Relaxed structures from a DFT study of Rh(acac)(cod) adsorbed on Rh(111) precovered with 5.7 NH per nm²

They can include metastable forms and reference structures, such as a clean host or a free molecule. Learned potentials proposed many of the starting structures, and made any amorphous part.

A slab (C13H28N9O2Rh101), relaxed in rev-vdW-DF2 with the first 50 atoms held:
153
Lattice="13.4753 0 0 -6.7377 11.67 0 0 0 27.5" pbc="T T F"
Rh 0 1.556 6
Rh 2.695 1.556 6
Rh 5.39 1.556 6
Rh 8.085 1.556 6
Rh 10.78 1.556 6
Rh -1.347 3.89 6
Rh 1.348 3.89 6
Rh 4.043 3.89 6
Rh 6.738 3.89 6
Rh 9.433 3.89 6
Rh -2.695 6.224 6
Rh 0 6.224 6
Rh 2.695 6.224 6
Rh 5.39 6.224 6
Rh 8.085 6.224 6
Rh -4.043 8.558 6
Rh -1.347 8.558 6
Rh 1.348 8.558 6
Rh 4.043 8.558 6
Rh 6.738 8.558 6
Rh -5.39 10.892 6
Rh -2.695 10.892 6
Rh 0 10.892 6
Rh 2.695 10.892 6
Rh 5.39 10.892 6
Rh 1.348 0.778 8.2
Rh 4.043 0.778 8.2
Rh 6.738 0.778 8.2
Rh 9.433 0.778 8.2
Rh 12.128 0.778 8.2
Rh 0 3.112 8.2
Rh 2.695 3.112 8.2
Rh 5.39 3.112 8.2
Rh 8.085 3.112 8.2
Rh 10.78 3.112 8.2
Rh -1.347 5.446 8.2
Rh 1.348 5.446 8.2
Rh 4.043 5.446 8.2
Rh 6.738 5.446 8.2
Rh 9.433 5.446 8.2
Rh -2.695 7.78 8.2
Rh 0 7.78 8.2
Rh 2.695 7.78 8.2
Rh 5.39 7.78 8.2
Rh 8.085 7.78 8.2
Rh -4.043 10.114 8.2
Rh -1.347 10.114 8.2
Rh 1.348 10.114 8.2
Rh 4.043 10.114 8.2
Rh 6.738 10.114 8.2
Rh -0.002 0.003 10.33
Rh 6.739 2.332 10.349
Rh -4.043 7.007 10.329
Rh 1.345 7 10.347
Rh 2.681 0.006 10.383
Rh 5.39 0.007 10.364
Rh 8.084 -0.001 10.387
Rh 10.78 0 10.367
Rh -1.345 2.331 10.394
Rh 1.343 2.329 10.383
Rh 4.047 2.337 10.358
Rh 9.432 2.336 10.356
Rh -2.688 4.682 10.376
Rh 0 4.668 10.371
Rh 2.687 4.673 10.374
Rh 5.386 4.662 10.386
Rh 8.085 4.662 10.368
Rh -1.337 7.004 10.412
Rh 4.036 7.002 10.367
Rh 6.739 6.997 10.362
Rh -2.709 9.335 10.369
Rh 0.004 9.331 10.356
Rh 2.693 9.333 10.386
Rh 5.388 9.341 10.357
Rh 8.074 9.338 10.392
Rh 9.444 3.914 12.514
Rh -0.038 1.534 12.591
Rh 2.751 1.558 12.614
Rh 5.405 1.579 12.616
Rh 10.746 1.583 12.632
Rh -1.407 3.864 12.593
Rh 4.02 3.943 12.612
Rh 6.726 3.947 12.59
Rh -2.708 6.248 12.596
Rh 2.688 6.25 12.598
Rh 5.37 6.214 12.629
Rh 8.076 6.192 12.613
Rh 6.711 8.539 12.596
Rh -4.097 8.572 12.624
Rh -1.36 8.586 12.602
Rh 1.383 8.603 12.598
Rh 4.054 8.614 12.618
Rh -5.344 10.878 12.611
Rh -2.719 10.923 12.619
Rh -0.022 10.858 12.589
Rh 2.697 10.878 12.628
Rh 5.397 10.902 12.61
Rh 8.073 1.561 12.718
Rh 1.34 3.853 12.742
Rh -0.043 6.246 12.751
N 6.682 2.428 13.836
N 9.41 7.005 13.821
N 1.416 7.094 13.837
N 5.37 7.784 13.848
N -1.377 10.133 13.828
N -6.71 11.652 13.812
N 9.463 0.743 13.882
N 2.78 3.076 13.884
N -0.122 4.588 13.872
H 9.412 7.005 14.848
H 6.736 11.661 14.839
H 9.451 0.724 14.91
H 6.651 2.467 14.889
H 2.87 3.027 14.907
H -0.162 4.561 14.898
H 1.501 7.094 14.861
H 5.385 7.811 14.874
H -1.368 10.205 14.855
H 8.68 4.212 15.02
H 2.785 0.223 15.33
H 7.071 5.834 15.271
H 5.309 4.371 15.746
H 1.205 9.861 15.745
C 8.554 4.491 16.085
C 7.26 5.317 16.229
H 9.447 5.1 16.337
C 2.962 0.16 16.422
H 9.161 2.409 16.504
C 6.05 4.453 16.554
C 4.408 0.479 16.683
O 4.7 1.728 16.677
H -4.045 10.817 16.747
C 0.808 9.916 16.777
C -1.417 11.086 16.846
H 2.318 0.903 16.914
C 8.544 3.223 16.903
H -1.845 10.082 16.869
C -0.013 11.174 16.9
O 7.407 0.586 16.992
H 7.373 6.1 16.998
H 0.214 9.012 16.965
Rh 6.575 2.454 17.097
H 1.665 9.955 17.463
C 5.615 4.17 17.864
H 4.56 3.896 17.987
C 8.194 3.158 18.267
H 8.342 5.268 18.678
H 8.54 2.286 18.832
C 7.831 4.385 19.091
C 6.307 4.613 19.135
H 6.078 5.674 19.356
H 5.881 4.029 19.966
H 8.212 4.262 20.116

A slab (C13H28N9O2Rh101), relaxed in rev-vdW-DF2 with the first 50 atoms held:
153
Lattice="13.4753 0 0 -6.7377 11.67 0 0 0 27.5" pbc="T T F"
Rh 0 1.556 6
Rh 2.695 1.556 6
Rh 5.39 1.556 6
Rh 8.085 1.556 6
Rh 10.78 1.556 6
Rh -1.347 3.89 6
Rh 1.348 3.89 6
Rh 4.043 3.89 6
Rh 6.738 3.89 6
Rh 9.433 3.89 6
Rh -2.695 6.224 6
Rh 0 6.224 6
Rh 2.695 6.224 6
Rh 5.39 6.224 6
Rh 8.085 6.224 6
Rh -4.043 8.558 6
Rh -1.347 8.558 6
Rh 1.348 8.558 6
Rh 4.043 8.558 6
Rh 6.738 8.558 6
Rh -5.39 10.892 6
Rh -2.695 10.892 6
Rh 0 10.892 6
Rh 2.695 10.892 6
Rh 5.39 10.892 6
Rh 1.348 0.778 8.2
Rh 4.043 0.778 8.2
Rh 6.738 0.778 8.2
Rh 9.433 0.778 8.2
Rh 12.128 0.778 8.2
Rh 0 3.112 8.2
Rh 2.695 3.112 8.2
Rh 5.39 3.112 8.2
Rh 8.085 3.112 8.2
Rh 10.78 3.112 8.2
Rh -1.347 5.446 8.2
Rh 1.348 5.446 8.2
Rh 4.043 5.446 8.2
Rh 6.738 5.446 8.2
Rh 9.433 5.446 8.2
Rh -2.695 7.78 8.2
Rh 0 7.78 8.2
Rh 2.695 7.78 8.2
Rh 5.39 7.78 8.2
Rh 8.085 7.78 8.2
Rh -4.043 10.114 8.2
Rh -1.347 10.114 8.2
Rh 1.348 10.114 8.2
Rh 4.043 10.114 8.2
Rh 6.738 10.114 8.2
Rh 0 0.002 10.333
Rh 1.341 7.002 10.348
Rh 2.681 0.006 10.386
Rh 5.386 0.01 10.369
Rh 10.783 0.001 10.361
Rh 1.343 2.329 10.361
Rh 4.05 2.337 10.367
Rh 6.739 2.334 10.354
Rh 9.431 2.334 10.359
Rh 12.128 2.332 10.387
Rh -2.696 4.673 10.363
Rh 0 4.668 10.383
Rh 2.692 4.676 10.362
Rh 5.39 4.663 10.389
Rh 8.083 4.666 10.375
Rh -4.042 7.008 10.353
Rh -1.348 7.007 10.396
Rh 4.037 7 10.37
Rh 6.74 6.997 10.365
Rh -2.714 9.339 10.37
Rh 0.006 9.333 10.358
Rh 2.693 9.328 10.379
Rh 5.39 9.341 10.355
Rh 8.076 9.342 10.398
Rh 1.345 11.668 10.386
Rh 9.425 3.903 12.504
Rh -0.039 1.582 12.606
Rh 2.751 1.56 12.62
Rh 5.413 1.584 12.617
Rh 10.758 1.602 12.621
Rh 1.358 3.835 12.605
Rh -1.344 3.864 12.606
Rh 6.728 3.945 12.612
Rh 4.025 3.956 12.619
Rh 2.68 6.242 12.601
Rh 5.373 6.217 12.631
Rh 8.086 6.194 12.623
Rh 6.711 8.546 12.595
Rh -4.093 8.576 12.613
Rh -1.361 8.627 12.585
Rh 1.382 8.585 12.589
Rh 4.058 8.618 12.617
Rh -5.358 10.899 12.62
Rh -2.728 10.935 12.639
Rh -0.02 10.861 12.594
Rh 2.701 10.88 12.606
Rh 5.398 10.914 12.61
Rh 8.08 1.559 12.728
Rh -2.701 6.246 12.714
Rh 0.003 6.235 12.695
N 0.01 0.021 13.813
N 2.717 3.113 13.85
N 1.408 7.064 13.848
N 5.374 7.788 13.847
N 9.493 0.737 13.855
N 6.689 2.417 13.864
N -1.349 5.381 13.874
N 9.352 7.052 13.861
N -1.379 10.151 13.852
H 13.428 0.055 14.84
H 9.534 0.665 14.904
H 6.669 2.421 14.893
H 2.708 3.114 14.876
H -1.341 5.381 14.9
H 1.477 7.088 14.873
H 9.3 7.094 14.887
H 5.397 7.81 14.874
H -1.357 10.137 14.878
H 1.284 10.09 15.028
H -0.134 3.084 15.301
H 8.006 4.669 15.399
H 3.091 8.746 15.433
H 4.588 10.476 15.918
C 1.387 9.888 16.11
H 7.215 0.216 16.359
C -0.399 3.202 16.371
H 0.584 9.162 16.357
C 2.777 9.266 16.355
C 8.281 4.597 16.47
H -2.569 4.739 16.465
C 11.655 2.746 16.569
C 10.617 3.693 16.574
H -0.255 4.255 16.65
O 11.516 1.474 16.687
C 9.237 3.448 16.658
C 3.826 10.313 16.692
H 8.732 5.554 16.766
C 1.169 11.188 16.849
O 8.681 2.306 16.861
H 0.278 2.568 16.96
H 7.362 4.425 17.045
Rh 9.734 0.564 17.097
H 2.741 8.51 17.157
C 4.138 10.712 18.008
H 5.132 11.143 18.174
C 1.42 11.373 18.223
H 7.658 0.543 18.719
H 1.536 9.285 18.741
C 1.9 10.248 19.129
C 3.437 10.229 19.26
H 3.79 9.218 19.541
H 1.452 10.365 20.127
H 3.737 10.896 20.084

A slab (C13H28N9O2Rh101), relaxed in rev-vdW-DF2 with the first 50 atoms held:
153
Lattice="13.4753 0 0 -6.7377 11.67 0 0 0 27.5" pbc="T T F"
Rh 0 1.556 6
Rh 2.695 1.556 6
Rh 5.39 1.556 6
Rh 8.085 1.556 6
Rh 10.78 1.556 6
Rh -1.347 3.89 6
Rh 1.348 3.89 6
Rh 4.043 3.89 6
Rh 6.738 3.89 6
Rh 9.433 3.89 6
Rh -2.695 6.224 6
Rh 0 6.224 6
Rh 2.695 6.224 6
Rh 5.39 6.224 6
Rh 8.085 6.224 6
Rh -4.043 8.558 6
Rh -1.347 8.558 6
Rh 1.348 8.558 6
Rh 4.043 8.558 6
Rh 6.738 8.558 6
Rh -5.39 10.892 6
Rh -2.695 10.892 6
Rh 0 10.892 6
Rh 2.695 10.892 6
Rh 5.39 10.892 6
Rh 1.348 0.778 8.2
Rh 4.043 0.778 8.2
Rh 6.738 0.778 8.2
Rh 9.433 0.778 8.2
Rh 12.128 0.778 8.2
Rh 0 3.112 8.2
Rh 2.695 3.112 8.2
Rh 5.39 3.112 8.2
Rh 8.085 3.112 8.2
Rh 10.78 3.112 8.2
Rh -1.347 5.446 8.2
Rh 1.348 5.446 8.2
Rh 4.043 5.446 8.2
Rh 6.738 5.446 8.2
Rh 9.433 5.446 8.2
Rh -2.695 7.78 8.2
Rh 0 7.78 8.2
Rh 2.695 7.78 8.2
Rh 5.39 7.78 8.2
Rh 8.085 7.78 8.2
Rh -4.043 10.114 8.2
Rh -1.347 10.114 8.2
Rh 1.348 10.114 8.2
Rh 4.043 10.114 8.2
Rh 6.738 10.114 8.2
Rh -2.698 9.333 10.332
Rh 5.387 9.336 10.349
Rh 8.087 -0.001 10.384
Rh 10.783 0.005 10.383
Rh 13.467 0.003 10.377
Rh -1.345 2.343 10.35
Rh 1.338 2.33 10.365
Rh 4.039 2.331 10.353
Rh 6.732 2.327 10.37
Rh 9.442 2.333 10.36
Rh -2.684 4.67 10.37
Rh 0.004 4.668 10.403
Rh 2.693 4.677 10.364
Rh 5.394 4.67 10.375
Rh 8.082 4.68 10.352
Rh -4.036 7 10.35
Rh -1.349 7.003 10.391
Rh 1.339 7 10.35
Rh 4.034 7.008 10.377
Rh 6.738 7.006 10.377
Rh -5.382 9.329 10.396
Rh 0.007 9.347 10.387
Rh 2.692 9.332 10.384
Rh -4.059 11.656 10.367
Rh -1.348 11.667 10.375
Rh 6.718 3.879 12.542
Rh 9.367 3.859 12.476
Rh 2.701 1.541 12.604
Rh -0.023 1.563 12.592
Rh 5.433 1.564 12.582
Rh 8.076 1.586 12.594
Rh 10.748 1.586 12.608
Rh 1.407 3.858 12.599
Rh 4.062 3.906 12.617
Rh 2.683 6.24 12.592
Rh 5.374 6.17 12.569
Rh 8.081 6.207 12.552
Rh -1.353 8.626 12.564
Rh 1.314 8.568 12.597
Rh -5.381 10.947 12.574
Rh 0.033 10.924 12.589
Rh 2.65 10.934 12.586
Rh -2.709 10.988 12.56
Rh -1.34 3.88 12.708
Rh -2.707 6.196 12.726
Rh 0.005 6.227 12.709
Rh -4.059 8.551 12.689
Rh 4.022 8.558 12.735
Rh 6.744 8.554 12.731
Rh 5.365 10.91 12.732
N 2.744 3.085 13.836
N -2.659 9.458 13.77
N 12.124 2.255 13.861
N -1.338 5.436 13.926
N 9.328 6.942 13.875
N 1.414 7.044 13.857
N 5.378 7.63 13.871
N 3.896 10.191 13.883
N 6.838 10.198 13.876
H 7.027 4.568 14.409
H -2.639 9.502 14.799
H 12.151 2.197 14.887
H 2.824 2.997 14.857
H 1.489 7.048 14.882
H 9.288 6.968 14.903
H 5.373 7.627 14.899
H 3.899 10.202 14.912
H 6.827 10.194 14.904
O -0.058 11.345 14.925
H -1.328 5.425 14.954
Rh 6.627 1.789 15.085
H 9.982 2.642 15.08
H -0.174 8.616 15.13
H 9.16 4.757 15.199
C 7.212 3.895 15.283
H 5.103 3.901 15.521
H 2.009 0.205 15.651
H 8.923 0.629 15.71
O 4.439 1.425 15.654
C -0.67 10.582 15.782
C 8.6 4.083 15.87
C 9.384 2.767 15.996
C 6.042 3.603 16.008
C -0.021 9.248 16.024
C 8.491 1.559 16.103
H 1.065 9.381 16.14
C 4.05 0.356 16.197
C -1.878 10.876 16.418
C 2.591 0.301 16.587
H 8.512 4.601 16.841
H 10.09 2.807 16.851
H -0.439 8.744 16.907
H 2.29 1.243 17.067
C 7.449 1.442 17.059
H -2.281 10.108 17.082
H -4.38 11.123 17.244
H 7.141 0.435 17.353
C 5.955 3.411 17.503
H 4.989 2.928 17.721
C 7.094 2.535 18.049
H 5.929 4.4 18.003
H 7.982 3.146 18.275
H 6.782 2.082 19.003

A slab (C13H28N9O2Rh101), relaxed in rev-vdW-DF2 with the first 50 atoms held:
153
Lattice="13.4753 0 0 -6.7377 11.67 0 0 0 27.5" pbc="T T F"
Rh 0 1.556 6
Rh 2.695 1.556 6
Rh 5.39 1.556 6
Rh 8.085 1.556 6
Rh 10.78 1.556 6
Rh -1.347 3.89 6
Rh 1.348 3.89 6
Rh 4.043 3.89 6
Rh 6.738 3.89 6
Rh 9.433 3.89 6
Rh -2.695 6.224 6
Rh 0 6.224 6
Rh 2.695 6.224 6
Rh 5.39 6.224 6
Rh 8.085 6.224 6
Rh -4.043 8.558 6
Rh -1.347 8.558 6
Rh 1.348 8.558 6
Rh 4.043 8.558 6
Rh 6.738 8.558 6
Rh -5.39 10.892 6
Rh -2.695 10.892 6
Rh 0 10.892 6
Rh 2.695 10.892 6
Rh 5.39 10.892 6
Rh 1.348 0.778 8.2
Rh 4.043 0.778 8.2
Rh 6.738 0.778 8.2
Rh 9.433 0.778 8.2
Rh 12.128 0.778 8.2
Rh 0 3.112 8.2
Rh 2.695 3.112 8.2
Rh 5.39 3.112 8.2
Rh 8.085 3.112 8.2
Rh 10.78 3.112 8.2
Rh -1.347 5.446 8.2
Rh 1.348 5.446 8.2
Rh 4.043 5.446 8.2
Rh 6.738 5.446 8.2
Rh 9.433 5.446 8.2
Rh -2.695 7.78 8.2
Rh 0 7.78 8.2
Rh 2.695 7.78 8.2
Rh 5.39 7.78 8.2
Rh 8.085 7.78 8.2
Rh -4.043 10.114 8.2
Rh -1.347 10.114 8.2
Rh 1.348 10.114 8.2
Rh 4.043 10.114 8.2
Rh 6.738 10.114 8.2
Rh 0 0.003 10.333
Rh 5.39 9.341 10.347
Rh 2.685 0.011 10.386
Rh 5.388 0.008 10.37
Rh 10.78 0.002 10.362
Rh 1.341 2.329 10.362
Rh 4.05 2.338 10.366
Rh 6.738 2.333 10.353
Rh 9.43 2.333 10.359
Rh 12.127 2.329 10.393
Rh -2.694 4.671 10.366
Rh -0.003 4.669 10.385
Rh 2.689 4.677 10.362
Rh 5.389 4.665 10.386
Rh 8.085 4.661 10.365
Rh -4.04 7.006 10.353
Rh -1.348 7.006 10.402
Rh 1.339 7.003 10.355
Rh 4.034 7.001 10.372
Rh 6.739 6.999 10.353
Rh -5.388 9.346 10.384
Rh -2.71 9.338 10.37
Rh 0.007 9.332 10.361
Rh 2.691 9.332 10.389
Rh 1.346 11.668 10.39
Rh 9.42 3.9 12.5
Rh -0.041 1.577 12.622
Rh 2.746 1.561 12.625
Rh 5.405 1.581 12.608
Rh 10.755 1.599 12.616
Rh 1.354 3.835 12.604
Rh -1.343 3.861 12.615
Rh 6.722 3.945 12.604
Rh 4.024 3.96 12.614
Rh 2.676 6.243 12.606
Rh 5.373 6.219 12.635
Rh 8.069 6.184 12.596
Rh -4.097 8.566 12.622
Rh -1.364 8.623 12.589
Rh 1.384 8.587 12.608
Rh 4.062 8.616 12.625
Rh 6.722 8.551 12.559
Rh -5.356 10.891 12.608
Rh -2.732 10.93 12.642
Rh -0.018 10.858 12.6
Rh 2.698 10.877 12.629
Rh 5.39 10.906 12.595
Rh 8.072 1.559 12.73
Rh -2.705 6.238 12.732
Rh -0.006 6.231 12.712
N 2.716 3.127 13.849
N 9.309 7.021 13.844
N 5.418 7.806 13.822
N 6.74 11.66 13.797
N 9.488 0.752 13.874
N 6.672 2.421 13.857
N -1.356 5.364 13.898
N 1.405 7.063 13.857
N -1.376 10.151 13.854
H 5.59 7.914 14.841
H 6.694 11.577 14.825
H 9.527 0.745 14.9
H 6.61 2.448 14.882
H 2.695 3.167 14.874
H -1.348 5.341 14.925
H 9.138 7.04 14.862
H 1.475 7.095 14.883
H -1.35 10.147 14.88
H 2.199 0.939 15.345
H 3.474 8.354 15.383
H -2.207 7.841 15.527
H 3.938 6.145 15.857
H 6.265 6.129 16.107
H 4.658 10.207 16.259
C 2.046 0.746 16.426
C 3.688 8.22 16.455
O 8.611 7.939 16.616
C -2.498 7.973 16.586
O 7.311 10.576 16.611
C -4.932 10.943 16.605
C 4.223 6.787 16.708
C -3.822 8.696 16.653
C -3.818 10.094 16.7
H -2.843 10.582 16.726
H 1.177 1.325 16.765
C 5.741 6.723 16.868
Rh 6.684 8.64 16.949
C 4.665 9.299 16.878
H 2.953 1.074 16.952
H -2.59 6.978 17.044
H 2.723 8.369 16.979
H -1.702 8.539 17.088
H 3.749 6.35 17.604
C 6.411 6.904 18.098
H 7.4 6.44 18.189
C 5.162 9.393 18.196
H 5.535 10.366 18.535
H 3.746 8.019 19.059
C 4.749 8.414 19.284
C 5.762 7.261 19.418
H 5.285 6.372 19.873
H 6.565 7.565 20.108
H 4.664 8.943 20.245
